Relaxed structures from a DFT study of Si on Ga's site at the perfect basal screw dislocation in GaN (P63mc)

They can include metastable forms and reference structures, such as a clean host or a free molecule. Learned potentials proposed many of the starting structures, and made any amorphous part.

The defect in the dipole's cell (Ga287N288Si, charge -1), relaxed in r2SCAN:
576
Lattice="16.6421 -15.5336 1.5917 16.5744 15.5336 -1.592 0 0 12.7345" pbc="T T T"
N 23.276 7.42 -0.701
Ga 10.367 8.081 -0.627
N 12.209 7.45 -0.476
Ga 21.436 8.087 -0.522
N 21.439 10.039 -0.499
Ga 12.213 10.667 -0.488
N 21.428 4.882 -0.416
Ga 12.22 5.499 -0.418
N 17.739 7.46 -0.411
Ga 15.898 8.093 -0.401
N 15.901 10.042 -0.404
Ga 17.739 10.682 -0.399
Ga 21.439 2.939 -0.299
N 15.906 4.866 -0.317
Ga 17.739 5.511 -0.328
N 17.735 12.632 -0.323
Ga 15.896 13.267 -0.298
N 12.207 2.263 -0.185
N 17.726 2.276 -0.141
Ga 15.893 2.916 -0.148
N 15.93 -0.317 0.135
Ga 17.757 0.33 0.11
N 21.469 -0.298 0.197
Ga 12.241 0.318 0.179
N 3.857 2.276 0.209
Ga 29.734 2.914 0.201
N 17.769 -2.901 0.325
Ga 15.929 -2.267 0.299
Ga 23.288 0.319 0.311
N 12.246 -2.919 0.39
Ga 21.469 -2.268 0.42
N 10.431 -0.324 0.375
N 26.017 2.238 0.394
Ga 10.413 -2.267 0.532
N 23.302 -2.896 0.634
Ga 7.61 2.902 0.563
N 7.613 4.854 0.613
Ga 26.053 5.503 0.646
N 10.402 -5.503 0.651
Ga 23.309 -4.854 0.659
N 27.015 -5.5 0.939
Ga 6.701 -4.846 0.935
Ga 24.201 8.083 0.878
N 6.691 -2.894 0.962
Ga 24.242 2.905 0.967
N 24.222 4.854 0.971
Ga 9.444 5.488 0.965
N 9.432 7.442 0.951
Ga 27.026 -2.274 1.061
N 20.503 7.462 1.085
Ga 13.136 8.085 1.123
N 13.14 10.034 1.109
Ga 20.506 10.679 1.11
N 28.858 -2.919 1.203
Ga 4.855 -2.269 1.174
N 27.044 -0.33 1.212
N 9.394 2.248 1.244
N 13.149 4.86 1.197
Ga 20.5 5.515 1.182
N 14.977 7.453 1.191
Ga 18.663 8.097 1.173
N 18.665 10.046 1.184
Ga 14.977 10.675 1.191
Ga 6.644 0.352 1.316
N 20.502 2.282 1.346
N 18.667 4.873 1.267
Ga 14.983 5.503 1.262
N 14.977 12.624 1.279
Ga 18.659 13.269 1.277
N 4.836 -0.319 1.391
Ga 28.852 0.318 1.416
Ga 13.137 2.912 1.397
Ga 18.663 2.924 1.417
N 32.534 -0.316 1.456
Ga 1.147 0.329 1.482
N 14.971 2.271 1.458
N 14.992 -13.261 1.726
N 18.696 -0.311 1.723
Ga 15.001 0.323 1.709
Ga 20.52 0.347 1.74
Ga 18.677 -12.611 1.754
N 13.178 -0.322 1.786
N 28.816 2.262 1.789
Ga 4.793 2.926 1.842
N 18.696 -10.661 1.915
Ga 15.014 -10.03 1.925
N 15.009 -2.908 1.907
Ga 18.695 -2.263 1.906
N 13.177 -10.673 1.993
Ga 20.534 -10.022 2.001
N 15.007 -8.079 1.995
Ga 18.695 -7.438 2.01
N 18.698 -5.487 2
Ga 15.009 -4.857 1.995
N 20.534 -2.898 2.009
Ga 13.17 -2.271 1.954
N 24.305 -0.324 2.031
Ga 9.445 0.32 1.959
N 6.588 2.243 2.026
Ga 26.993 2.908 1.975
N 20.533 -8.072 2.096
Ga 13.168 -7.444 2.065
N 13.171 -5.497 2.076
Ga 20.539 -4.854 2.073
N 9.465 -8.084 2.241
N 9.464 -2.909 2.165
Ga 24.254 -2.271 2.239
N 26.996 4.853 2.191
Ga 6.663 5.488 2.195
Ga 24.236 -7.452 2.303
N 24.243 -5.496 2.272
Ga 9.471 -4.858 2.257
N 7.632 -5.497 2.503
Ga 26.083 -4.864 2.519
Ga 7.641 -2.255 2.544
N 23.269 7.444 2.491
N 26.077 -2.913 2.61
N 10.39 4.851 2.598
Ga 23.272 5.492 2.574
Ga 10.367 8.079 2.557
N 23.204 2.235 2.693
N 12.209 7.449 2.708
Ga 21.432 8.094 2.663
N 21.436 10.045 2.686
Ga 12.212 10.665 2.696
N 3.922 -2.902 2.764
Ga 29.781 -2.274 2.823
N 7.688 -0.313 2.754
Ga 26.063 0.314 2.815
Ga 10.378 2.906 2.833
N 21.431 4.879 2.769
Ga 12.221 5.498 2.766
N 17.74 7.459 2.772
Ga 15.899 8.091 2.782
N 15.902 10.041 2.781
Ga 17.74 10.681 2.785
Ga 21.412 2.93 2.915
N 15.908 4.865 2.867
Ga 17.742 5.509 2.854
N 17.735 12.631 2.861
Ga 15.897 13.266 2.887
N 2.075 -0.315 3.048
N 29.785 -0.325 2.991
Ga 3.901 0.34 3.032
N 12.207 2.263 2.999
N 17.737 2.276 3.034
Ga 15.9 2.915 3.032
Ga 31.609 0.322 3.068
N 17.753 -13.258 3.323
Ga 15.922 -12.618 3.334
N 15.933 -0.316 3.316
Ga 17.762 0.33 3.29
N 21.451 -0.318 3.38
Ga 12.241 0.318 3.363
N 3.856 2.276 3.393
Ga 29.747 2.912 3.389
N 15.936 -10.668 3.503
Ga 17.773 -10.025 3.512
N 17.771 -2.901 3.506
Ga 15.931 -2.266 3.482
Ga 23.258 0.348 3.463
N 21.462 -10.656 3.594
Ga 12.254 -10.031 3.611
N 17.77 -8.075 3.595
Ga 15.931 -7.441 3.587
N 15.934 -5.491 3.588
Ga 17.773 -4.853 3.583
N 12.247 -2.917 3.574
Ga 21.464 -2.272 3.602
N 10.431 -0.324 3.559
N 26.006 2.24 3.554
N 12.24 -8.082 3.664
Ga 21.465 -7.444 3.703
N 21.469 -5.49 3.681
Ga 12.244 -4.862 3.674
Ga 10.413 -2.267 3.715
Ga 7.61 2.902 3.746
Ga 10.401 -7.445 3.818
N 10.405 -5.496 3.838
Ga 23.308 -4.854 3.842
N 23.299 -2.898 3.817
N 7.613 4.853 3.797
Ga 26.052 5.494 3.819
N 23.302 -8.091 3.873
N 27.015 -5.503 4.124
Ga 6.701 -4.847 4.118
N 6.691 -2.894 4.146
Ga 9.444 5.488 4.149
N 9.432 7.442 4.136
Ga 24.203 8.089 4.062
Ga 27.025 -2.276 4.243
Ga 24.224 2.902 4.168
N 24.219 4.851 4.153
N 20.502 7.462 4.269
Ga 13.136 8.085 4.307
N 13.14 10.034 4.294
Ga 20.505 10.682 4.294
N 28.857 -2.922 4.388
Ga 4.855 -2.269 4.357
N 27.042 -0.331 4.397
N 9.394 2.248 4.428
N 13.15 4.859 4.381
Ga 14.984 5.502 4.446
Ga 20.501 5.515 4.363
N 14.978 7.453 4.374
Ga 18.662 8.097 4.357
N 18.665 10.046 4.368
Ga 14.977 10.675 4.375
Ga 6.644 0.352 4.5
N 18.666 4.873 4.452
N 14.975 12.624 4.463
Ga 18.659 13.269 4.461
N 4.836 -0.319 4.574
N 32.534 -0.318 4.644
Ga 28.85 0.314 4.599
N 14.977 2.271 4.64
N 20.476 2.276 4.553
Ga 13.14 2.912 4.58
Ga 18.651 2.923 4.607
Ga 1.147 0.329 4.667
N 15.002 -13.264 4.915
Ga 18.676 -12.612 4.939
N 18.688 -0.315 4.908
Ga 15.004 0.323 4.891
Ga 20.511 0.339 4.922
N 13.18 -0.322 4.969
N 28.811 2.26 4.972
Ga 4.793 2.926 5.025
N 18.695 -10.661 5.099
Ga 15.016 -10.03 5.11
N 15.01 -2.908 5.09
Ga 13.171 -2.27 5.138
Ga 18.693 -2.266 5.09
Ga 9.445 0.319 5.142
Ga 26.987 2.904 5.143
N 13.18 -10.675 5.178
Ga 20.533 -10.022 5.185
N 15.009 -8.08 5.179
Ga 13.169 -7.446 5.248
Ga 18.694 -7.439 5.194
N 18.697 -5.488 5.184
Ga 15.009 -4.857 5.178
N 20.53 -2.903 5.193
N 24.296 -0.318 5.21
N 6.588 2.243 5.21
N 20.533 -8.072 5.281
N 13.172 -5.498 5.26
Ga 20.538 -4.856 5.256
N 9.464 -2.906 5.349
N 9.465 -8.089 5.422
Ga 9.472 -4.854 5.442
Ga 24.249 -2.263 5.417
N 26.994 4.848 5.372
Ga 6.663 5.488 5.378
Ga 24.236 -7.452 5.487
N 24.242 -5.496 5.456
N 7.634 -5.492 5.689
Ga 26.081 -4.863 5.702
Ga 7.641 -2.255 5.728
N 23.269 7.445 5.676
Ga 10.366 8.081 5.741
N 26.072 -2.912 5.792
N 10.39 4.851 5.781
Ga 23.269 5.494 5.751
Ga 21.432 8.095 5.846
N 3.922 -2.901 5.949
N 7.687 -0.313 5.938
N 23.192 2.236 5.93
Ga 12.221 5.499 5.949
N 12.208 7.45 5.892
N 21.436 10.045 5.869
Ga 12.211 10.666 5.88
Ga 29.779 -2.274 6.007
Ga 26.051 0.309 5.989
Ga 10.379 2.906 6.016
N 21.43 4.878 5.954
Ga 17.742 5.509 6.039
N 17.74 7.458 5.957
Ga 15.899 8.091 5.966
N 15.901 10.041 5.965
Ga 17.74 10.682 5.969
N 17.735 12.632 6.045
Ga 21.402 2.93 6.109
N 15.908 4.865 6.052
Ga 15.896 13.266 6.07
N 2.076 -0.315 6.232
N 29.779 -0.324 6.179
Ga 3.901 0.34 6.216
N 12.208 2.263 6.182
N 17.735 2.275 6.227
Ga 15.899 2.915 6.219
Ga 31.605 0.321 6.254
N 17.753 -13.259 6.51
Ga 15.921 -12.619 6.523
N 15.932 -0.317 6.502
Ga 12.242 0.318 6.546
Ga 17.76 0.328 6.476
N 21.443 -0.322 6.565
Ga 23.246 0.348 6.639
N 3.857 2.276 6.577
Ga 29.731 2.908 6.578
N 15.935 -10.669 6.689
Ga 17.772 -10.025 6.697
N 17.77 -2.902 6.691
Ga 15.93 -2.267 6.666
N 10.432 -0.324 6.743
N 26 2.24 6.745
N 21.462 -10.656 6.778
Ga 12.253 -10.035 6.792
N 12.24 -8.085 6.847
N 17.77 -8.075 6.78
Ga 15.93 -7.442 6.771
N 15.933 -5.492 6.772
Ga 17.772 -4.853 6.767
N 12.247 -2.918 6.757
Ga 21.46 -2.274 6.785
Ga 21.465 -7.443 6.887
N 21.469 -5.488 6.866
Ga 12.244 -4.864 6.857
Ga 10.413 -2.267 6.9
Ga 7.61 2.903 6.93
Ga 10.401 -7.448 6.998
N 10.404 -5.499 7.021
Ga 23.309 -4.851 7.025
N 23.298 -2.892 7
N 7.613 4.854 6.98
Ga 26.056 5.494 6.997
N 23.301 -8.09 7.057
Ga 24.203 8.082 7.248
N 27.013 -5.499 7.309
Ga 6.701 -4.848 7.303
N 6.691 -2.894 7.33
N 24.221 4.86 7.337
Ga 9.444 5.489 7.332
N 9.431 7.443 7.319
Ga 27.02 -2.278 7.423
Ga 24.234 2.921 7.35
Ga 4.855 -2.269 7.541
Ga 20.5 5.516 7.545
N 20.503 7.462 7.454
Ga 13.135 8.087 7.491
Ga 18.662 8.097 7.541
N 13.139 10.036 7.478
Ga 20.506 10.681 7.478
N 28.853 -2.919 7.572
N 27.026 -0.328 7.578
N 9.394 2.248 7.611
N 13.149 4.86 7.565
N 18.668 4.871 7.637
Ga 14.983 5.503 7.629
N 14.976 7.454 7.558
N 18.665 10.046 7.552
Ga 14.976 10.676 7.558
N 14.974 12.625 7.646
Ga 18.659 13.269 7.644
Ga 6.645 0.352 7.683
N 4.837 -0.319 7.758
N 32.534 -0.318 7.826
Ga 1.147 0.329 7.85
Ga 28.839 0.312 7.784
N 14.973 2.271 7.824
N 20.49 2.274 7.755
Ga 13.137 2.912 7.764
Ga 18.654 2.92 7.798
N 14.991 -13.264 8.102
Ga 18.677 -12.612 8.123
N 18.689 -0.314 8.095
Ga 15.002 0.323 8.075
Ga 20.513 0.335 8.11
N 13.178 -0.323 8.153
N 28.78 2.258 8.172
Ga 4.794 2.926 8.209
N 18.696 -10.661 8.283
Ga 15.013 -10.032 8.294
N 15.009 -2.909 8.274
Ga 13.17 -2.271 8.322
Ga 18.692 -2.266 8.275
Ga 9.445 0.32 8.326
Ga 26.957 2.906 8.337
N 13.175 -10.679 8.364
Ga 20.534 -10.021 8.368
N 15.006 -8.082 8.364
Ga 13.167 -7.447 8.432
Ga 18.694 -7.438 8.378
N 13.171 -5.5 8.444
N 18.697 -5.487 8.368
Ga 15.009 -4.858 8.362
Ga 20.538 -4.854 8.441
N 20.531 -2.9 8.381
N 24.267 -0.295 8.409
N 6.589 2.243 8.393
N 20.533 -8.071 8.464
N 9.464 -2.909 8.534
N 9.466 -8.093 8.605
N 24.242 -5.493 8.639
Ga 9.472 -4.858 8.627
Ga 24.239 -2.256 8.602
N 26.988 4.839 8.558
Ga 6.663 5.489 8.562
Ga 24.236 -7.45 8.67
N 7.633 -5.498 8.874
Ga 26.079 -4.857 8.887
Ga 7.641 -2.255 8.911
Ga 23.266 5.479 8.932
N 23.272 7.427 8.867
Ga 10.366 8.082 8.924
N 26.066 -2.9 8.977
N 10.39 4.851 8.964
Ga 21.433 8.091 9.031
N 3.922 -2.902 9.133
N 7.688 -0.313 9.122
N 21.43 4.878 9.14
Ga 12.22 5.499 9.133
N 12.208 7.451 9.075
N 17.739 7.459 9.14
Ga 15.898 8.093 9.149
N 15.901 10.042 9.148
N 21.438 10.041 9.053
Ga 12.21 10.671 9.063
Ga 29.779 -2.272 9.189
Ga 26.02 0.29 9.167
N 23.235 2.304 9.224
Ga 10.378 2.907 9.2
N 15.906 4.865 9.234
Ga 17.739 5.51 9.221
Ga 17.74 10.682 9.152
N 17.735 12.632 9.228
Ga 21.391 2.934 9.312
Ga 15.896 13.268 9.253
N 2.076 -0.315 9.415
N 29.78 -0.322 9.357
Ga 3.902 0.34 9.399
Ga 31.606 0.323 9.435
N 12.207 2.263 9.366
N 17.728 2.275 9.409
Ga 15.894 2.916 9.401
N 17.752 -13.258 9.693
Ga 15.921 -12.618 9.705
N 15.93 -0.317 9.686
Ga 12.241 0.318 9.73
Ga 17.757 0.329 9.661
Ga 15.929 -2.267 9.85
N 21.451 -0.312 9.756
N 3.858 2.276 9.76
Ga 29.733 2.916 9.759
N 15.935 -10.668 9.872
Ga 17.773 -10.024 9.88
N 12.246 -2.919 9.941
N 17.769 -2.902 9.875
N 10.431 -0.324 9.926
Ga 23.256 0.34 9.887
N 21.462 -10.656 9.961
Ga 12.252 -10.036 9.978
N 12.236 -8.088 10.032
N 17.77 -8.074 9.963
Ga 15.931 -7.442 9.954
N 15.933 -5.492 9.955
N 21.469 -5.487 10.05
Ga 12.243 -4.865 10.041
Ga 17.772 -4.853 9.95
Ga 21.462 -2.269 9.971
N 25.832 2.331 10.018
Ga 21.465 -7.442 10.071
Ga 10.413 -2.267 10.083
Ga 7.61 2.903 10.113
N 23.302 -8.089 10.241
Ga 10.396 -7.454 10.184
N 10.403 -5.505 10.207
Ga 23.308 -4.851 10.209
N 23.298 -2.892 10.185
N 7.613 4.854 10.164
Ga 26.055 5.472 10.184
Ga 24.202 8.089 10.431
N 27.013 -5.498 10.489
Ga 6.701 -4.846 10.486
N 6.691 -2.894 10.514
Si 24.194 2.925 10.514
N 24.214 4.715 10.518
Ga 9.444 5.489 10.516
N 9.432 7.443 10.502
Ga 27.02 -2.261 10.605
N 20.5 7.464 10.636
Ga 4.855 -2.269 10.725
N 27.024 -0.296 10.746
N 13.149 4.86 10.748
Ga 20.495 5.521 10.73
N 14.976 7.454 10.741
Ga 13.135 8.087 10.674
Ga 18.66 8.099 10.725
N 13.139 10.037 10.659
N 18.665 10.047 10.735
Ga 14.976 10.677 10.741
Ga 20.507 10.679 10.662
N 28.85 -2.911 10.754
N 9.394 2.248 10.794
N 18.664 4.874 10.819
Ga 14.982 5.504 10.813
N 14.974 12.627 10.828
Ga 18.66 13.269 10.828
N 4.837 -0.319 10.942
Ga 6.645 0.352 10.866
N 20.465 2.274 10.928
Ga 13.136 2.912 10.948
N 32.534 -0.316 11.008
Ga 1.147 0.329 11.033
Ga 28.845 0.325 10.96
N 14.971 2.271 11.009
Ga 18.641 2.924 10.982
N 14.99 -13.262 11.282
Ga 18.678 -12.611 11.306
N 13.177 -0.323 11.337
N 18.687 -0.315 11.28
Ga 15.001 0.323 11.26
Ga 20.506 0.341 11.295
N 28.777 2.271 11.332
Ga 4.794 2.926 11.392
N 13.176 -10.672 11.547
N 18.696 -10.66 11.466
Ga 15.014 -10.029 11.477
N 15.007 -8.08 11.547
Ga 15.009 -4.857 11.545
N 15.009 -2.908 11.458
Ga 13.17 -2.272 11.505
Ga 18.691 -2.266 11.459
Ga 9.445 0.32 11.509
Ga 26.959 2.931 11.55
Ga 20.534 -10.021 11.552
N 20.533 -8.071 11.648
Ga 13.168 -7.446 11.614
Ga 18.695 -7.437 11.561
N 13.171 -5.499 11.627
N 18.698 -5.486 11.551
Ga 20.539 -4.852 11.625
N 20.532 -2.895 11.566
N 24.302 -0.321 11.589
N 6.589 2.243 11.577
N 9.463 -2.907 11.716
N 26.989 4.869 11.748
Ga 6.664 5.488 11.745
N 9.454 -8.113 11.789
N 24.244 -5.492 11.822
Ga 9.472 -4.855 11.809
Ga 24.253 -2.271 11.788
Ga 24.237 -7.45 11.853
N 7.634 -5.496 12.056
Ga 26.084 -4.858 12.069
Ga 7.641 -2.254 12.095
N 23.311 2.352 12.087
N 10.39 4.851 12.148
Ga 23.268 5.469 12.131
N 26.078 -2.904 12.158
N 3.922 -2.903 12.316
N 7.687 -0.312 12.305
Ga 29.779 -2.269 12.372
Ga 26.064 0.322 12.37
Ga 10.378 2.907 12.384
N 29.779 -0.318 12.535
N 2.076 -0.315 12.599
Ga 3.901 0.341 12.583
Ga 31.606 0.324 12.617
N 17.753 -13.258 12.875
Ga 15.922 -12.617 12.886
N 15.936 -10.667 13.054
N 21.462 -10.656 13.145
Ga 17.773 -10.024 13.063
N 17.77 -8.074 13.146
Ga 15.931 -7.441 13.138
N 15.933 -5.491 13.139
Ga 17.772 -4.852 13.135
Ga 12.253 -10.027 13.162
N 12.238 -8.08 13.214
N 21.47 -5.489 13.232
Ga 12.243 -4.865 13.224
Ga 21.465 -7.443 13.254
N 23.302 -8.09 13.424
Ga 10.396 -7.454 13.365
